Relaxed point defects in AgMg2InSe4 (Cm)

Each is one defect in a periodic cell, named by the atoms that it adds and removes. Nearby atoms may have rearranged, and its site needn't be the most stable one. Unless it was free, the lattice is the bulk crystal's, which may come from another functional.

Li in place of one Mg atom (Ag6In6LiMg11Se24, charge +1), loosely relaxed in r2SCAN+rVV10:
48
Lattice="4.3522 -6.3566 6.5498 4.3522 6.3566 6.5498 -11.0915 -6.3566 6.4917" pbc="T T T"
Li 0.39 0.02 3.102
In -2.19 -2.194 3.405
Se 0.188 -2.098 4.479
Se -7.398 -4.272 4.647
Se -4.016 -2.145 5.151
Ag -3.148 -4.262 6.433
Ag -3.378 -0.025 6.527
Mg -0.098 -2.054 7.033
Mg -0.087 2.105 7.025
Mg 0.063 -6.337 7.141
Ag 4.444 -2.538 7.149
Mg -7.482 -4.194 7.244
Ag 4.471 2.542 7.168
Se -1.044 -4.219 7.895
Se -1.195 0.029 7.887
Se -8.553 -6.369 8.216
Se -5.139 -4.183 8.324
Se 2.217 -2.046 8.326
Se 2.223 2.082 8.33
Se 2.387 -6.347 8.413
In -5.289 -6.365 9.797
In 2.172 -4.131 9.946
In -5.379 -2.132 9.965
In 2.297 0.018 9.955
Mg -1.793 -8.507 10.314
Mg -1.788 -4.192 10.302
Mg -1.719 0.015 10.336
Mg 5.929 -2.166 10.378
Mg 5.95 2.22 10.407
Se -7.752 -6.465 10.492
Se 4.55 -4.217 11.019
Se -3.044 -6.346 11.122
Se 4.7 0.024 11.083
Se -3.04 -2.072 11.18
Se -7.296 -2.415 11.631
Se -7.271 -10.404 11.678
Se 0.343 -4.257 11.685
Se 0.444 -0.024 11.683
Ag 8.029 -0.063 12.587
Ag 1.224 -2.158 12.97
Mg -3.244 -6.346 13.709
Mg -3.107 -2.158 13.774
Se -4.337 -8.459 14.481
Se -4.314 -4.231 14.51
Se 3.312 -2.096 14.456
Se -0.759 -2.192 14.863
Se -0.976 -6.359 14.985
In -1.027 -4.226 16.516

Li in place of one Mg atom (Ag12In12LiMg23Se48, charge -1), relaxed in r2SCAN+rVV10:
96
Lattice="6.7393 0 -13.0415 3.3696 12.7131 -6.5207 15.4437 0 0.0581" pbc="T T T"
Se 20.073 10.597 -18.197
Se 15.833 10.599 -17.71
In 23.482 6.365 -16.121
In 15.74 8.486 -16.149
In 23.533 10.604 -16.087
In 15.678 12.711 -16.105
Mg 11.71 8.512 -15.781
Mg 19.44 10.605 -15.755
Mg 19.449 6.358 -15.748
Se 18.133 4.237 -14.981
Se 10.42 6.36 -15.016
Se 18.133 8.476 -14.983
Se 10.434 10.602 -15.007
Se 13.886 4.233 -14.421
Se 21.616 6.353 -14.395
Se 13.885 8.48 -14.417
Se 21.609 10.598 -14.412
Se 13.809 12.712 -14.435
Ag 6.858 0.007 -12.995
Ag 14.487 2.116 -12.998
Ag 6.782 4.226 -13.037
Ag 14.495 6.359 -13.017
Ag 6.78 8.488 -13.047
Ag 14.499 10.643 -13.04
Mg 10.136 10.597 -12.451
Mg 17.882 0.001 -12.367
Mg 10.122 2.083 -12.396
Mg 17.867 4.235 -12.376
Mg 10.139 6.359 -12.414
Mg 17.866 8.477 -12.38
Se 16.703 2.118 -11.676
Se 8.996 4.239 -11.702
Se 16.705 6.357 -11.67
Se 8.986 8.478 -11.696
Se 16.703 10.59 -11.669
Se 9.023 -0.001 -11.64
Se 20.193 0.002 -11.166
Se 12.463 2.113 -11.189
Se 20.183 4.236 -11.168
Se 12.465 6.357 -11.194
Se 20.188 8.479 -11.165
Se 12.465 10.593 -11.208
In 20.163 2.111 -9.565
In 12.37 4.225 -9.628
In 20.113 6.349 -9.6
In 12.376 8.482 -9.631
In 20.103 10.598 -9.587
Li 8.307 -0.001 -9.274
Mg 8.34 4.201 -9.26
Mg 8.352 8.475 -9.262
Mg 16.07 2.107 -9.234
Mg 16.079 6.355 -9.228
Mg 16.082 10.597 -9.228
Se 14.748 -0.001 -8.469
Se 7.063 2.112 -8.486
Se 14.763 4.237 -8.462
Se 7.05 6.354 -8.495
Se 14.764 8.476 -8.46
Se 7.044 10.589 -8.493
Se 18.239 2.117 -7.891
Se 10.516 4.232 -7.896
Se 18.247 6.363 -7.874
Se 10.517 8.478 -7.901
Se 18.239 10.62 -7.864
Ag 3.401 0.001 -6.522
Ag 11.129 2.069 -6.521
Ag 3.41 4.228 -6.527
Ag 11.126 6.353 -6.496
Ag 3.411 8.492 -6.518
Ag 11.118 10.596 -6.48
Mg 14.483 0 -5.872
Mg 6.766 2.116 -5.93
Mg 14.497 4.237 -5.86
Mg 6.769 6.353 -5.894
Mg 14.498 8.48 -5.855
Mg 6.753 10.629 -5.876
Se 5.612 0 -5.174
Se 13.333 2.124 -5.15
Se 5.615 4.236 -5.174
Se 5.625 8.473 -5.182
Se 13.337 6.358 -5.15
Se 9.095 2.12 -4.687
Se 9.095 6.356 -4.674
Se 16.808 0.001 -4.646
Se 16.819 4.237 -4.644
Se 16.814 8.479 -4.647
In 9.005 -0.001 -3.116
In 16.734 2.117 -3.067
In 9.006 4.23 -3.111
Mg 4.977 0 -2.739
Mg 12.711 2.116 -2.709
Mg 4.982 4.238 -2.74
Se 3.674 2.125 -1.972
Se 11.388 0 -1.939
Se 7.146 -0.001 -1.383
Se 14.868 2.1 -1.346

Li in place of one Mg atom (Ag12In12LiMg23Se48, atomic moments summing to 0.7 μB), relaxed in r2SCAN+rVV10:
96
Lattice="6.7393 0 -13.0415 3.3696 12.7131 -6.5207 15.4437 0 0.0581" pbc="T T T"
Se 20.065 10.594 -18.198
Se 15.826 10.599 -17.717
In 15.762 8.488 -16.156
In 23.494 6.365 -16.12
In 23.547 10.602 -16.082
Mg 11.702 8.513 -15.78
Mg 19.445 10.604 -15.755
Mg 19.448 6.357 -15.749
Se 18.139 4.237 -14.976
Se 10.426 6.36 -15.008
Se 18.14 8.477 -14.979
Se 10.444 10.605 -14.996
Se 13.895 4.242 -14.418
Se 21.623 6.352 -14.388
Se 13.898 8.495 -14.414
Se 21.617 10.596 -14.402
Ag 6.83 0 -13.002
Ag 14.484 2.12 -13.007
Ag 6.778 4.225 -13.04
Ag 14.492 6.368 -13.024
Ag 6.777 8.484 -13.048
Ag 14.493 10.653 -13.05
Mg 17.877 0 -12.362
Mg 10.107 2.079 -12.395
Mg 17.867 4.233 -12.372
Mg 10.131 6.359 -12.411
Mg 17.865 8.477 -12.378
Mg 10.13 10.597 -12.444
Se 16.695 2.118 -11.677
Se 8.989 4.239 -11.698
Se 16.699 6.356 -11.672
Se 8.98 8.477 -11.691
Se 16.693 10.591 -11.673
Se 8.999 0 -11.644
Se 20.187 0 -11.158
Se 12.456 2.113 -11.196
Se 20.184 4.234 -11.163
Se 12.462 6.356 -11.195
Se 20.187 8.478 -11.161
Se 12.462 10.593 -11.205
In 12.34 -0.001 -9.601
In 20.176 2.111 -9.561
In 12.392 4.224 -9.635
In 20.124 6.348 -9.6
In 12.393 8.48 -9.632
In 20.114 10.597 -9.587
Li 8.292 0 -9.281
Mg 8.333 4.2 -9.259
Mg 8.345 8.475 -9.259
Mg 16.075 2.108 -9.234
Mg 16.078 6.355 -9.228
Mg 16.076 10.597 -9.23
Se 14.757 -0.001 -8.466
Se 7.073 2.109 -8.475
Se 14.77 4.235 -8.458
Se 7.056 6.353 -8.487
Se 14.769 8.475 -8.456
Se 7.047 10.589 -8.485
Se 10.452 -0.001 -7.926
Se 18.247 2.116 -7.881
Se 10.528 4.215 -7.893
Se 18.253 6.361 -7.868
Se 10.525 8.468 -7.897
Se 18.242 10.613 -7.862
Ag 3.401 0 -6.524
Ag 11.123 2.058 -6.529
Ag 3.407 4.229 -6.527
Ag 11.121 6.344 -6.502
Ag 3.409 8.489 -6.52
Ag 11.115 10.592 -6.487
Mg 14.484 -0.001 -5.87
Mg 6.76 2.116 -5.924
Mg 14.495 4.236 -5.857
Mg 6.761 6.354 -5.89
Mg 14.498 8.479 -5.851
Mg 6.737 10.633 -5.874
Se 5.607 0 -5.168
Se 13.323 2.121 -5.152
Se 5.61 4.236 -5.17
Se 13.33 6.356 -5.152
Se 5.619 8.473 -5.178
Se 9.092 2.119 -4.684
Se 9.092 6.356 -4.674
Se 16.807 0 -4.643
Se 16.817 4.236 -4.64
Se 16.815 8.48 -4.642
In 9.019 -0.001 -3.114
In 16.745 2.115 -3.066
In 9.023 4.231 -3.111
Mg 4.973 0 -2.735
Mg 12.707 2.115 -2.709
Mg 4.976 4.238 -2.738
Se 3.678 2.124 -1.964
Se 11.392 0 -1.932
Se 7.154 -0.001 -1.378
Se 14.873 2.1 -1.341

One interstitial H atom (Ag6HIn6Mg12Se24, charge +1), loosely relaxed in r2SCAN+rVV10:
49
Lattice="4.3522 -6.3566 6.5498 4.3522 6.3566 6.5498 -11.0915 -6.3566 6.4917" pbc="T T T"
In -2.106 -2.095 3.358
Mg 1.485 -0.015 3.703
Se -7.4 -4.21 4.515
Se 0.281 -2.119 4.538
Se 0.318 2.139 4.528
Se -3.935 -2.105 5.108
Ag -3.309 -4.233 6.495
Ag -3.289 0.006 6.508
Ag 4.419 2.277 6.661
Ag 4.476 -2.746 7.003
Mg 0.059 -6.331 7.145
Mg -7.644 -4.213 7.111
Mg -0.006 -2.115 7.133
Mg 0.044 2.128 7.13
Se -8.841 -6.312 7.809
Se -1.12 -4.236 7.855
Se -1.099 0.019 7.856
Se -5.336 -4.183 8.334
Se 2.386 -6.322 8.355
Se 2.311 -2.102 8.371
Se 2.355 2.124 8.366
In -5.3 -6.338 9.791
In -5.428 -2.074 9.937
In 2.255 -4.226 9.95
In 2.273 0.022 9.957
Mg -1.716 -8.474 10.275
Mg -1.732 -4.202 10.289
Mg -1.745 0.021 10.285
Mg 5.885 2.127 10.27
Mg 6.009 -2.093 10.383
Se -3.017 -6.348 11.06
Se -3.043 -2.095 11.063
Se 4.661 0.008 11.093
Se -7.339 -10.467 11.488
Se -7.28 -6.143 11.524
Se 0.407 -4.227 11.675
Se -7.274 -2.022 11.682
Se 0.403 0.003 11.661
H -7.038 -7.487 12.195
Ag -6.7 -12.487 13.013
Ag 1.085 -2.108 13.052
Mg -3.272 -6.31 13.649
Mg -3.331 -2.074 13.644
Se -4.386 -8.429 14.443
Se -4.43 -4.214 14.373
Se 3.276 -2.102 14.397
Se -0.988 -2.096 14.829
Se -0.971 -6.345 14.873
In -1.032 -4.216 16.407

One interstitial H atom (Ag12HIn12Mg24Se48, charge -1), relaxed in r2SCAN+rVV10:
97
Lattice="6.7393 0 -13.0415 3.3696 12.7131 -6.5207 15.4437 0 0.0581" pbc="T T T"
Mg 21.211 12.686 -18.944
Se 20.073 10.57 -18.201
Se 12.379 12.63 -18.249
Se 23.53 12.667 -17.761
Se 15.83 10.587 -17.744
In 15.737 8.456 -16.189
In 15.732 12.698 -16.165
In 23.493 6.342 -16.094
In 23.498 10.584 -16.139
Mg 11.749 8.391 -15.881
Mg 19.467 10.591 -15.753
Mg 11.714 12.637 -15.828
Mg 19.482 6.358 -15.729
Se 10.435 10.516 -15.054
Se 18.161 4.238 -14.986
Se 18.137 8.477 -15.01
Se 18.121 12.698 -14.995
Se 10.386 6.361 -14.914
Se 13.883 8.49 -14.456
Se 13.915 4.236 -14.429
Se 21.637 6.306 -14.356
Se 21.64 10.622 -14.402
Ag 6.794 8.476 -13.068
Ag 14.484 2.098 -13.031
Ag 14.485 6.377 -13.036
Ag 14.498 10.594 -13.026
Ag 6.897 12.71 -12.996
Ag 6.908 4.234 -12.909
Mg 17.824 4.237 -12.41
Mg 17.842 8.502 -12.422
Mg 10.123 10.71 -12.444
Mg 10.053 2.147 -12.305
Mg 10.054 6.329 -12.306
Se 16.699 2.099 -11.694
Se 16.699 6.375 -11.694
Se 9.007 8.557 -11.729
Se 16.704 10.617 -11.679
Se 8.976 4.238 -11.387
Se 12.457 2.104 -11.219
Se 20.14 4.236 -11.221
Se 12.458 6.372 -11.219
Se 20.162 8.521 -11.239
Se 12.457 10.601 -11.223
In 20.043 2.087 -9.685
In 12.403 4.237 -9.662
In 20.041 6.385 -9.686
In 12.36 8.489 -9.644
In 20.129 10.603 -9.617
Mg 16.056 2.102 -9.255
Mg 16.054 6.372 -9.256
Mg 8.341 8.548 -9.308
Mg 16.097 10.595 -9.231
Mg 8.248 4.238 -8.77
Se 6.958 1.973 -8.635
Se 6.955 6.501 -8.634
Se 14.789 4.237 -8.479
Se 14.75 8.49 -8.473
Se 7.066 10.67 -8.533
Se 14.767 12.711 -8.49
Se 10.499 0.004 -7.919
Se 18.217 2.045 -7.916
Se 10.642 4.235 -7.864
Se 18.215 6.431 -7.917
Se 10.496 8.467 -7.919
Se 18.271 10.57 -7.88
Se 10.513 12.697 -7.934
H 7.817 4.238 -6.777
Ag 18.706 4.239 -6.602
Ag 11.141 2.093 -6.468
Ag 11.137 6.378 -6.47
Ag 3.522 8.481 -6.475
Ag 11.129 10.59 -6.51
Mg 6.889 2.542 -6.074
Mg 6.884 5.938 -6.072
Mg 14.531 0.005 -5.865
Mg 14.474 4.237 -5.871
Mg 14.528 8.467 -5.865
Mg 6.756 10.479 -5.924
Se 5.773 0.219 -5.245
Se 5.769 8.259 -5.246
Se 13.362 2.103 -5.132
Se 5.303 4.238 -5.071
Se 13.359 6.37 -5.133
Se 16.856 0.024 -4.654
Se 9.113 2.139 -4.687
Se 9.111 6.337 -4.687
Se 16.854 8.45 -4.653
Se 16.78 4.238 -4.639
In 8.997 0.019 -3.148
In 16.755 2.131 -3.054
In 9.043 4.238 -3.118
Mg 5.01 0.083 -2.839
Mg 12.742 2.116 -2.688
Mg 4.938 4.237 -2.626
Se 3.646 2.113 -1.872
Se 14.899 2.166 -1.316
Ag 0.056 0.003 -0.021

One interstitial Na atom (Ag6In6Mg12NaSe24, charge -1), relaxed in r2SCAN+rVV10:
49
Lattice="4.3522 -6.3566 6.5498 4.3522 6.3566 6.5498 -11.0915 -6.3566 6.4917" pbc="T T T"
In -1.963 -2.095 3.319
Mg 1.72 -0.011 3.821
Se -7.344 -4.234 4.499
Se 0.474 2.119 4.504
Se 0.385 -2.132 4.564
Se -3.871 -2.127 5.02
Ag -3.21 -4.256 6.473
Mg 0.119 2.121 7.048
Mg -7.572 -4.238 7.111
Mg 0.093 -6.397 7.176
Mg 0.089 -2.074 7.174
Se -1.196 0.046 7.694
Se -8.782 -6.378 7.814
Se -1.043 -4.236 7.928
Se 2.388 -6.4 8.333
Se -5.268 -4.239 8.319
Na 4.396 -4.239 8.264
Se 2.382 -2.082 8.336
Se 2.379 2.118 8.36
In -5.436 -6.344 9.925
In -5.444 -2.141 9.923
In 2.391 -0.025 9.867
Mg -1.699 -8.501 10.184
Mg -1.706 0.033 10.177
Mg -1.917 -4.228 10.32
Mg 6.078 -2.109 10.376
Mg 6.091 2.119 10.447
In 1.772 -4.244 10.568
Se -3.069 -6.453 11.011
Se -3.079 -2.01 11.012
Se 4.74 0.012 11.114
Se 0.476 -0.011 11.559
Se -7.153 -10.588 11.714
Se -7.249 -6.18 11.657
Se -7.245 -2.301 11.668
Se -0.727 -4.24 12.502
Ag 0.963 -6.2 12.798
Ag 0.976 -2.288 12.795
Ag -6.689 -8.271 13
Ag -6.687 -0.19 12.984
Ag -6.531 -4.249 13.304
Mg -3.148 -6.284 13.604
Mg -3.14 -2.186 13.604
Se 3.161 -2.159 14.25
Se -4.428 -8.453 14.368
Se -4.314 -4.233 14.521
Se -0.946 -6.438 14.955
Se -0.93 -2.046 14.95
In -1.028 -4.24 16.408

One interstitial Na atom (Ag6In6Mg12NaSe24, atomic moments summing to 0.6 μB), relaxed in r2SCAN+rVV10:
49
Lattice="4.3522 -6.3566 6.5498 4.3522 6.3566 6.5498 -11.0915 -6.3566 6.4917" pbc="T T T"
In -2.082 -2.122 3.443
Mg 1.629 0.026 3.831
Se -7.395 -4.25 4.516
Se 0.317 -2.119 4.557
Se -3.956 -2.123 5.146
Ag -3.24 -4.3 6.471
Ag -3.245 0.056 6.466
Mg -0.001 -6.378 7.112
Mg -7.636 -4.244 7.117
Mg -0.002 2.139 7.113
Mg 0.098 -2.117 7.156
Se -8.842 -6.316 7.878
Se -1.074 -4.236 7.887
Se -1.079 -0.002 7.885
Se 2.34 -6.625 8.187
Se 2.34 2.382 8.187
Se -5.298 -4.273 8.289
Se 2.387 -2.119 8.368
In 2.181 -4.455 9.601
In 2.181 0.217 9.603
In -5.391 -2.121 9.805
In -5.462 -6.29 9.978
Mg -1.756 -8.477 10.299
Mg -1.714 -4.227 10.337
Mg 6.009 -2.12 10.302
Mg -1.712 -0.013 10.337
Mg 5.978 2.092 10.38
Se -3.042 -6.348 11.066
Se 4.603 -4.225 11.052
Se -3.053 -2.12 11.082
Se 4.602 -0.016 11.052
Se -7.234 -2.113 11.535
Na 2.69 -2.122 11.494
Se 0.502 -4.189 11.605
Se 0.504 -0.054 11.607
Se -7.32 -10.604 11.698
Se -7.317 -6.337 11.701
Ag -6.625 -4.18 13.011
Ag -6.626 -0.04 13.012
Ag -6.671 -8.47 13.089
Ag 0.595 -2.125 13.344
Mg -3.283 -6.354 13.667
Mg -3.463 -2.121 13.665
Se -4.429 -8.477 14.362
Se -4.49 -4.282 14.427
Se 3.068 -2.119 14.354
Se -0.945 -6.326 14.841
Se -1.263 -2.12 15.073
In -1.11 -4.308 16.527

One interstitial Cu atom (Ag6CuIn6Mg12Se24, charge -1), loosely relaxed in r2SCAN+rVV10:
49
Lattice="4.3522 -6.3566 6.5498 4.3522 6.3566 6.5498 -11.0915 -6.3566 6.4917" pbc="T T T"
In -2.065 -2.132 3.279
Mg 1.651 -0.067 3.686
Se 0.209 1.954 4.415
Se -7.426 -4.24 4.463
Se 0.29 -2.135 4.52
Se -3.922 -2.095 5.011
Se 3.06 3.943 5.428
Ag -3.11 -0.148 6.566
Ag -3.415 -4.029 6.706
Mg 0.13 2.138 7.015
Mg 0.02 -6.406 7.082
Mg -7.682 -4.261 7.062
Mg 0.059 -2.149 7.134
Se -8.906 -6.38 7.71
Se -1.101 -4.272 7.862
Se -0.953 0.016 7.927
Se 2.373 -6.403 8.206
Se 2.374 2.063 8.341
Se 2.377 -2.112 8.388
Se -5.53 -4.058 8.506
Cu -7.228 -2.919 9.74
In 2.214 -4.342 9.799
In -5.427 -6.259 9.852
In 2.132 0.042 9.957
Mg -1.76 -8.492 10.238
Mg 5.948 2.123 10.25
Mg -1.639 -4.31 10.339
Mg 5.576 -2.134 10.302
Mg -1.654 -0.014 10.371
In -5.326 -1.226 10.452
Se -3.061 -6.384 11.033
Se 4.549 0.079 11.046
Se -2.741 -2.182 11.102
Se -7.294 -10.709 11.509
Se -7.292 -6.629 11.557
Se 0.531 -4.367 11.645
Se 0.431 0.131 11.826
Ag -6.698 -0.273 12.766
Ag -6.721 -4.483 12.883
Ag 1.032 -2.168 12.917
Ag -6.67 -8.734 13.1
Mg -3.325 -6.243 13.632
Mg -3.239 -2.104 13.599
Se -4.582 -4.153 14.287
Se 3.226 -2.171 14.34
Se -4.433 -8.439 14.443
Se -0.967 -5.987 14.529
Se -0.948 -1.982 14.818
In -1.085 -4.124 16.293

One interstitial Cu atom (Ag6CuIn6Mg12Se24, atomic moments summing to 0.7 μB), relaxed in r2SCAN+rVV10:
49
Lattice="4.3522 -6.3566 6.5498 4.3522 6.3566 6.5498 -11.0915 -6.3566 6.4917" pbc="T T T"
In -2.064 -2.117 3.296
Mg 1.623 -0.021 3.737
Se -7.4 -4.226 4.447
Se 0.298 -2.125 4.509
Se 0.209 2.031 4.471
Se -3.915 -2.04 5.026
Se 3.307 3.915 5.227
Ag -3.224 0.008 6.528
Ag -3.389 -4.069 6.571
Ag 4.349 -2.338 6.56
Mg -7.661 -4.331 7.014
Mg 0.005 -6.373 7.085
Mg 0.043 -2.142 7.116
Mg 0.039 2.125 7.077
Se -8.918 -6.392 7.757
Se -1.132 -4.251 7.835
Se -1.038 -0.007 7.879
Se 2.364 -6.379 8.225
Se 2.344 2.106 8.308
Se -5.453 -4.152 8.403
Se 2.356 -2.116 8.372
Cu -7.137 -2.953 9.512
In 2.208 -4.312 9.843
In -5.426 -6.283 9.885
In 2.183 0.045 9.913
Mg -1.743 -8.454 10.254
Mg -1.745 -4.277 10.277
Mg 5.633 -2.113 10.255
Mg -1.671 0.015 10.32
Mg 5.969 2.136 10.273
In -5.352 -1.324 10.584
Se 4.582 0.073 11.039
Se -3.062 -6.367 11.073
Se -2.842 -2.125 11.135
Se -7.277 -10.735 11.529
Se -7.304 -6.56 11.583
Se 0.422 -4.277 11.616
Se 0.436 0.1 11.735
Ag -6.715 -0.265 12.837
Ag 1.052 -2.134 12.943
Ag -6.673 -4.488 13.023
Mg -3.289 -6.332 13.677
Mg -3.241 -2.103 13.68
Se -4.488 -4.209 14.327
Se -4.465 -8.512 14.376
Se 3.221 -2.133 14.358
Se -0.953 -6.232 14.781
Se -0.933 -2.019 14.838
In -1.066 -4.14 16.33

One interstitial Cu atom (Ag12CuIn12Mg24Se48, charge +1), relaxed in r2SCAN+rVV10:
97
Lattice="6.7393 0 -13.0415 3.3696 12.7131 -6.5207 15.4437 0 0.0581" pbc="T T T"
Mg 21.241 12.702 -18.947
Se 12.36 12.701 -18.281
Se 20.077 10.591 -18.236
Se 15.849 10.593 -17.756
Se 23.577 12.69 -17.734
In 15.762 8.482 -16.169
In 23.429 10.568 -16.153
In 23.485 6.358 -16.148
Mg 11.627 12.6 -15.891
Mg 19.45 6.354 -15.793
Mg 11.715 8.465 -15.817
Mg 19.437 10.586 -15.803
Se 18.144 4.235 -15.023
Se 10.422 6.352 -15.044
Se 18.14 8.469 -15.018
Se 10.362 10.546 -15.029
Se 13.883 8.518 -14.461
Se 13.85 12.671 -14.493
Se 13.893 4.241 -14.445
Se 21.609 6.377 -14.439
Se 21.581 10.597 -14.42
Ag 14.547 2.12 -13.061
Ag 6.791 4.265 -13.109
Ag 14.507 6.381 -13.071
Ag 6.787 8.483 -13.078
Ag 6.805 12.698 -13.083
Ag 14.474 10.532 -12.934
Mg 10.132 2.118 -12.452
Mg 10.154 6.368 -12.454
Mg 17.874 4.251 -12.426
Mg 17.863 8.48 -12.419
Mg 10.119 10.589 -12.431
Mg 17.934 12.692 -12.422
Se 8.995 4.25 -11.758
Se 16.747 2.121 -11.693
Se 16.709 6.361 -11.714
Se 8.982 8.467 -11.726
Se 16.723 10.614 -11.71
Se 12.479 2.118 -11.259
Se 20.211 4.261 -11.215
Se 12.482 6.358 -11.237
Se 20.187 8.482 -11.213
Se 12.433 10.597 -11.206
Se 20.232 12.711 -11.193
In 12.411 0.01 -9.688
In 20.033 2.119 -9.71
In 12.411 4.227 -9.689
In 20.06 6.381 -9.632
In 12.391 8.467 -9.647
In 20.115 10.591 -9.628
Mg 8.256 4.35 -9.37
Mg 16.099 2.12 -9.258
Mg 16.068 6.365 -9.281
Mg 8.345 8.486 -9.295
Mg 16.079 10.598 -9.274
Se 14.773 0.004 -8.504
Se 7.084 2.118 -8.543
Se 14.773 4.236 -8.503
Se 6.992 6.404 -8.508
Se 14.77 8.482 -8.497
Se 7.052 10.599 -8.524
Cu 9.556 2.115 -8.134
Se 10.48 4.273 -7.973
Se 18.268 2.118 -7.895
Se 18.213 6.357 -7.899
Se 10.513 8.425 -7.938
Se 18.238 10.576 -7.92
Se 10.524 12.707 -7.92
Ag 3.437 4.253 -6.569
Ag 3.417 8.474 -6.556
Ag 3.411 12.689 -6.586
Ag 11.132 10.561 -6.546
Ag 11.11 6.405 -6.414
Ag 11.245 2.121 -6.228
Mg 6.751 2.119 -5.935
Mg 14.565 4.259 -5.899
Mg 6.749 6.361 -5.91
Mg 14.493 8.472 -5.898
Mg 6.783 10.585 -5.934
Se 5.626 0.004 -5.203
Se 5.625 4.234 -5.204
Se 13.356 6.337 -5.187
Se 5.613 8.483 -5.206
Se 13.493 2.119 -5.119
Se 9.064 2.119 -4.702
Se 16.865 4.24 -4.673
Se 9.064 6.355 -4.688
Se 16.817 8.469 -4.692
In 9.016 0.001 -3.117
In 16.742 2.119 -3.104
In 9.018 4.236 -3.119
Mg 4.987 0.006 -2.767
Mg 4.985 4.232 -2.769
Mg 12.733 2.12 -2.711
Se 11.405 0.004 -1.982
Se 3.681 2.119 -1.998
Se 14.891 2.12 -1.363

One interstitial O atom (Ag6In6Mg12OSe24, charge -2), loosely relaxed in r2SCAN+rVV10:
49
Lattice="4.3522 -6.3566 6.5498 4.3522 6.3566 6.5498 -11.0915 -6.3566 6.4917" pbc="T T T"
In -1.952 -2.142 3.382
Mg 2.318 0.982 3.618
Se 0.379 -2.035 4.492
Se -7.426 -4.282 4.65
Se -3.879 -2.15 5.052
Ag -3.163 -4.294 6.363
Ag 4.051 -2.227 6.578
Mg 0.084 -6.432 7.046
Mg -0.064 -2.105 7.024
Mg -0.001 2.082 7.155
Mg -7.698 -4.047 7.587
Se -8.715 -6.379 7.803
Se -1.028 -4.296 7.806
Se -1.236 -0.012 7.865
Se -5.094 -4.357 8.264
Se 2.346 2.069 8.347
Se 2.341 -6.361 8.366
Se 2.174 -2.157 8.403
O -7.871 -3.728 9.562
In -5.31 -6.43 9.876
In 2.3 -0.032 9.948
In 2.233 -4.292 9.964
In -5.967 -2.591 10.038
Mg 6.268 -2.298 10.099
Mg -1.794 -4.193 10.224
Mg -1.734 -8.594 10.311
Mg -1.888 -0.083 10.33
Mg 5.854 2.137 10.263
Se -2.92 -6.389 11.012
Se -3.22 -2.206 11.023
Se 4.701 -0.089 10.995
Se 4.577 -4.142 11.128
Se -7.398 -10.581 11.501
Se 0.37 -0.066 11.61
Se -7.1 -6.341 11.687
Se 0.341 -4.296 11.659
Se -7.439 -1.768 11.959
Ag -6.704 -4.065 12.916
Ag 0.996 -2.168 13.062
Ag -6.582 -12.32 13.229
Ag 0.785 -6.405 13.202
Mg -3.308 -6.247 13.605
Mg -3.265 -2.129 13.609
Se -4.696 -8.225 14.048
Se -4.511 -4.173 14.339
Se 3.215 -2.138 14.405
Se -0.98 -2.243 14.916
Se -1.166 -6.588 15.052
In -1.041 -4.389 16.501

One interstitial O atom (Ag6In6Mg12OSe24), loosely relaxed in r2SCAN+rVV10:
49
Lattice="4.3522 -6.3566 6.5498 4.3522 6.3566 6.5498 -11.0915 -6.3566 6.4917" pbc="T T T"
In -2.053 -2.138 3.431
Mg 1.669 -0.03 3.853
Se 0.336 2.103 4.535
Se -7.441 -4.181 4.644
Se 0.338 -2.153 4.586
Se -3.928 -2.159 5.139
Ag 3.901 -2.351 6.231
Ag -3.252 -4.308 6.476
Ag -3.393 -0.033 6.577
Ag 4.463 2.067 6.741
Mg 0.09 -6.4 7.124
Mg 0.072 2.119 7.142
Mg -0.008 -2.1 7.184
Mg -7.639 -4.134 7.301
Se -1.066 -4.276 7.831
Se -8.76 -6.291 7.921
Se -1.152 0.039 7.87
Se -5.245 -4.279 8.345
Se 2.379 -6.394 8.399
Se 2.289 -2.158 8.404
Se 2.364 2.081 8.429
In -5.371 -6.368 9.937
In -5.525 -2.19 9.919
In 2.286 -4.278 9.97
In 2.32 -0.053 9.99
Mg 6.121 -2.251 10.149
Mg -1.726 -8.482 10.314
Mg -1.732 -4.157 10.255
Mg -1.766 0.07 10.323
Mg 5.956 2.049 10.354
Se -2.97 -6.299 11.028
Se -3.073 -2.067 11.05
Se 4.715 -0.124 11.073
Se -7.331 -10.975 11.636
Se -7.225 -6.347 11.696
Se 0.4 -4.272 11.668
Se -7.326 -2.256 11.695
Se 0.408 -0.066 11.665
Ag 1.036 -2.184 13.108
Ag -6.593 -0.317 13.221
Mg -3.298 -6.138 13.59
Mg -3.236 -1.992 13.648
Se -4.992 -7.989 14.035
Se -4.394 -4.06 14.448
Se 3.26 -2.135 14.426
Se -1.074 -6.41 14.92
Se -0.959 -2.151 14.956
O -3.851 -9.093 15.081
In -1.1 -4.279 16.514
